Relaxed crystal structures

K2NbH6 (P-62m), relaxed in r2SCAN:
{"group": "P-62m", "cell": {"a": 6.254, "c": 3.211}, "sites": [["K", "2c", "1/3", "2/3", 0], ["Nb", "1b", 0, 0, 0.5], ["H", "3f", 0.1894, 0, 0], ["H", "3g", 0.7024, 0, 0.5]]}

K2NbCl6 (P21/c), relaxed in r2SCAN:
{"group": "P2_1/n", "cell": {"a": 7.123, "b": 7.425, "c": 9.686, "beta": 91.44}, "sites": [["Nb", "2a", 0, 0, 0], ["K", "4e", 0.9806, 0.5711, 0.2517], ["Cl", "4e", 0.0745, 0.9945, 0.2435], ["Cl", "4e", 0.2783, 0.1854, 0.9614], ["Cl", "4e", 0.8163, 0.2713, 0.0362]]}

NbMnH7 (C2/c), relaxed in r2SCAN:
{"group": "C2/c", "cell": {"a": 5.269, "b": 9.951, "c": 6.312, "beta": 95.98}, "sites": [["Mn", "4a", 0, 0, 0], ["Nb", "4e", 0, 0.4926, 0.25], ["H", "4e", 0, 0.3178, 0.25], ["H", "8f", 0.2489, 0.6142, 0.3634], ["H", "8f", 0.3169, 0.4182, 0.2351], ["H", "8f", 0.1403, 0.4158, 0.521]]}

KNb2F6 (Cc), relaxed in r2SCAN:
{"group": "Cc", "cell": {"a": 9.778, "b": 9.677, "c": 6.747, "beta": 129.93}, "sites": [["K", "4a", 0, 0.11, 0], ["Nb", "4a", 0.0318, 0.4912, 0.3268], ["Nb", "4a", 0.3414, 0.2152, 0.8683], ["F", "4a", 0.0717, 0.161, 0.6516], ["F", "4a", 0.1014, 0.384, 0.1364], ["F", "4a", 0.2628, 0.3927, 0.9697], ["F", "4a", 0.2796, 0.1031, 0.5543], ["F", "4a", 0.2813, 0.3735, 0.6115], ["F", "4a", 0.3427, 0.1507, 0.1661]]}

KCaScF6 (Imma), no spin, relaxed in r2SCAN:
{"group": "Imma", "cell": {"a": 7.808, "b": 7.969, "c": 11.322}, "sites": [["K", "4a", 0, 0, 0], ["Ca", "4c", 0.25, 0.25, 0.25], ["Sc", "4b", 0, 0, 0.5], ["F", "4e", 0, 0.25, 0.1553], ["F", "4e", 0, 0.25, 0.542], ["F", "16j", 0.1863, 0.049, 0.3828]]}

GdNbH8 (C2/c), relaxed in r2SCAN:
{"group": "C2/c", "cell": {"a": 6.17, "b": 7.89, "c": 7.069, "beta": 86.21}, "sites": [["Gd", "4a", 0, 0, 0], ["Nb", "4e", 0, 0.3729, 0.25], ["H", "8f", 0.0821, 0.2758, 0.4591], ["H", "8f", 0.8474, 0.1829, 0.2862], ["H", "8f", 0.3066, 0.4074, 0.2664], ["H", "8f", 0.8531, 0.4381, 0.4796]]}

KNbMnH6 (C2/c), relaxed in r2SCAN:
{"group": "C2/c", "cell": {"a": 5.207, "b": 13.526, "c": 6.251, "beta": 99.36}, "sites": [["Mn", "4a", 0, 0, 0], ["Nb", "4e", 0, 0.5214, 0.25], ["K", "4e", 0, 0.265, 0.25], ["H", "8f", 0.28, 0.6095, 0.3684], ["H", "8f", 0.3027, 0.4515, 0.2341], ["H", "8f", 0.1133, 0.4296, 0.4826]]}

NbMn2H7 (Cc), relaxed in r2SCAN:
{"group": "Cc", "cell": {"a": 5.116, "b": 9.676, "c": 6.395, "beta": 91.3}, "sites": [["Nb", "4a", 0, 0.0266, 0], ["Mn", "4a", 0.0009, 0.492, 0.7249], ["Mn", "4a", 0.2889, 0.2515, 0.7871], ["H", "4a", 0.0102, 0.2117, 0.9527], ["H", "4a", 0.1101, 0.1041, 0.27], ["H", "4a", 0.1927, 0.4082, 0.9493], ["H", "4a", 0.2011, 0.3698, 0.5802], ["H", "4a", 0.2553, 0.1098, 0.5838], ["H", "4a", 0.3373, 0.4251, 0.2384], ["H", "4a", 0.3449, 0.0916, 0.9583]]}

KNbF5 (C2/c), relaxed in r2SCAN:
{"group": "C2/c", "cell": {"a": 9.826, "b": 7.299, "c": 8.19, "beta": 113.25}, "sites": [["Nb", "4a", 0, 0, 0], ["K", "4e", 0, 0.5223, 0.25], ["F", "4e", 0, 0.9675, 0.25], ["F", "8f", -0.0204, 0.2689, 0.0105], ["F", "8f", 0.2103, 1.0394, 0.1049]]}

K3NbH6 (P21/c), relaxed in r2SCAN:
{"group": "P2_1/n", "cell": {"a": 6.256, "b": 6.312, "c": 8.826, "beta": 90.13}, "sites": [["Nb", "2a", 0, 0, 0], ["K", "2d", 0, 0, 0.5], ["K", "4e", 0.5086, 0.9741, 0.2479], ["H", "4e", 0.0684, 0.031, 0.2124], ["H", "4e", 0.7556, 0.1821, 0.0307], ["H", "4e", 0.1795, 0.2427, 0.9582]]}

NbMnH7 (C2/c), relaxed in r2SCAN:
{"group": "C2/c", "cell": {"a": 6.292, "b": 9.219, "c": 6.294, "beta": 75.84}, "sites": [["Mn", "4c", 0.25, 0.25, 0], ["Nb", "4e", 0, 0.0059, 0.25], ["H", "4e", 0, 0.2089, 0.25], ["H", "8f", 0.1205, 0.0833, 0.4781], ["H", "8f", 0.2813, 0.0738, 0.1327], ["H", "8f", 0.1828, 0.1459, 0.7725]]}

NbCrH7 (C2/c), relaxed in r2SCAN:
{"group": "C2/c", "cell": {"a": 6.022, "b": 9.054, "c": 6.26, "beta": 77.76}, "sites": [["Cr", "4c", 0.25, 0.25, 0], ["Nb", "4e", 0, 0.0022, 0.25], ["H", "4e", 0, 0.2063, 0.25], ["H", "8f", 0.1216, 0.0876, 0.4794], ["H", "8f", 0.287, 0.0752, 0.1345], ["H", "8f", 0.2003, 0.1509, 0.7726]]}
